Relaxed crystal structures

Ba2LaBiO6 (P21/c), relaxed in HSE06:
{"group": "P2_1/c", "cell": {"a": 6.209, "b": 6.205, "c": 10.698, "beta": 125.06}, "sites": [["Ba", "4e", 0.2586, 0.0213, 0.7513], ["La", "2a", 0, 0, 0], ["Bi", "2d", 0.5, 0, 0.5], ["O", "4e", 0.1929, 0.0154, 0.2664], ["O", "4e", 0.2802, 0.7107, 0.039], ["O", "4e", 0.3338, 0.2378, 0.0407]]}
